Relaxed crystal structures

Li3SbSe3 (R3c), relaxed in r2SCAN:
{"group": "R3c", "cell": {"a": 11.249, "c": 8.815}, "sites": [["Li", "18b", 0.0213, 0.3986, 0], ["Sb", "6a", 0, 0, 0.4505], ["Se", "18b", 0.0954, 0.5485, 0.248]]}

K3SbSe3 (R3c), relaxed in r2SCAN:
{"group": "R3c", "cell": {"a": 13.101, "c": 9.491}, "sites": [["K", "18b", -0.0649, 0.3889, 0], ["Sb", "6a", 0, 0, 0.3924], ["Se", "18b", 0.137, 0.6268, 0.1714]]}

Ra6Sb2Se3 (C2/m), relaxed in r2SCAN:
{"group": "C2/m", "cell": {"a": 8.682, "b": 14.946, "c": 8.76, "beta": 109.06}, "sites": [["Ra", "4i", 0.2307, 0, 0.2689], ["Ra", "8j", 0.2716, 0.319, 0.2686], ["Sb", "4g", 0, 0.168, 0], ["Se", "2c", 0, 0, 0.5], ["Se", "4h", 0, 0.3414, 0.5]]}

Ra11Sb4Se5 (C2/m), relaxed in r2SCAN:
{"group": "C2/m", "cell": {"a": 16.34, "b": 4.97, "c": 23.328, "beta": 103.08}, "sites": [["Ra", "2a", 0, 0, 0], ["Ra", "4i", 0.7603, 0, 0.0926], ["Ra", "4i", 0.5101, 0, 0.1738], ["Ra", "4i", 0.2687, 0, 0.2657], ["Ra", "4i", 0.5412, 0, 0.3654], ["Ra", "4i", 0.8471, 0, 0.4608], ["Sb", "4i", 0.9134, 0, 0.2488], ["Sb", "4i", 0.1973, 0, 0.3947], ["Se", "4i", 0.3774, 0, 0.0431], ["Se", "4i", 0.136, 0, 0.133], ["Se", "2d", 0, 0.5, 0.5]]}

Ra2SbSe (C2/m), relaxed in r2SCAN:
{"group": "C2/m", "cell": {"a": 26.541, "b": 4.962, "c": 5.145, "beta": 94.78}, "sites": [["Ra", "4i", 0.0625, 0, 0.204], ["Ra", "4i", 0.3145, 0, 0.274], ["Sb", "4i", 0.4548, 0, 0.3229], ["Se", "4i", 0.1884, 0, 0.2276]]}

Ra5SbSe4 (C2/m), relaxed in r2SCAN:
{"group": "C2/m", "cell": {"a": 67.677, "b": 4.896, "c": 4.957, "beta": 91.84}, "sites": [["Ra", "4i", 0.0251, 0, 0.1858], ["Ra", "4i", 0.1243, 0, 0.1951], ["Ra", "4i", 0.2249, 0, 0.2389], ["Ra", "4i", 0.3256, 0, 0.2831], ["Ra", "4i", 0.4264, 0, 0.3235], ["Sb", "4i", 0.4823, 0, 0.3303], ["Se", "4i", 0.0745, 0, 0.1762], ["Se", "4i", 0.1746, 0, 0.2169], ["Se", "4i", 0.2752, 0, 0.2611], ["Se", "4i", 0.3761, 0, 0.3059]]}

Ra2SbSe (I41/amd), relaxed in r2SCAN:
{"group": "I4_1/amd", "origin": 2, "cell": {"a": 10.939, "c": 12.45}, "sites": [["Ra", "16h", 0, 0.0599, 0.7166], ["Sb", "8e", 0, 0.25, 0.263], ["Se", "8c", 0, 0, 0]]}

Ra4SnSe2 (I41/amd), relaxed in r2SCAN:
{"group": "I4_1/amd", "origin": 2, "cell": {"a": 10.964, "c": 10.892}, "sites": [["Ra", "16h", 0, 0.0671, 0.1959], ["Sn", "4a", 0, 0.75, 0.125], ["Se", "8d", 0, 0, 0.5]]}

Ba11Sb4Se5 (C2/m), relaxed in r2SCAN:
{"group": "C2/m", "cell": {"a": 15.896, "b": 4.827, "c": 22.625, "beta": 103.21}, "sites": [["Ba", "2a", 0, 0, 0], ["Ba", "4i", 0.7604, 0, 0.0925], ["Ba", "4i", 0.5108, 0, 0.1741], ["Ba", "4i", 0.2693, 0, 0.2661], ["Ba", "4i", 0.5416, 0, 0.3652], ["Ba", "4i", 0.8475, 0, 0.4607], ["Sb", "4i", 0.9134, 0, 0.2488], ["Sb", "4i", 0.1975, 0, 0.3946], ["Se", "4i", 0.3775, 0, 0.0432], ["Se", "4i", 0.1362, 0, 0.1334], ["Se", "2d", 0, 0.5, 0.5]]}

KSbSe2 (Cc), relaxed in r2SCAN:
{"group": "Cc", "cell": {"a": 6.538, "b": 14.236, "c": 6.945, "beta": 92.26}, "sites": [["K", "4a", 0.03, 0.2644, 0.96], ["Sb", "4a", 0.0444, 0.042, 0.58], ["Se", "4a", -0.2151, 0.0498, -0.1461], ["Se", "4a", 0.0313, 0.2073, 0.4609]]}

Ra5SbSe4 (C2/m), relaxed in r2SCAN:
{"group": "C2/m", "cell": {"a": 25.987, "b": 6.945, "c": 9.421, "beta": 100.58}, "sites": [["Sb", "4i", 0.0008, 0, 0.1653], ["Ra", "4i", 0.1213, 0, 0.0577], ["Ra", "4i", 0.1044, 0, 0.553], ["Ra", "4i", 0.3012, 0, 0.157], ["Ra", "4i", 0.3038, 0, 0.6463], ["Ra", "4i", 0.5001, 0, 0.2337], ["Se", "4i", 0.203, 0, 0.3681], ["Se", "4i", 0.2066, 0, 0.8373], ["Se", "4i", 0.3916, 0, 0.9512], ["Se", "4i", 0.4038, 0, 0.4491]]}

KSbSe2 (C2/c), relaxed in r2SCAN:
{"group": "C2/c", "cell": {"a": 9.093, "b": 9.562, "c": 7.248, "beta": 121.63}, "sites": [["K", "4e", 0, 0.6446, 0.25], ["Sb", "4e", 0, 0.0878, 0.25], ["Se", "8f", 0.2094, 0.9205, 0.2215]]}
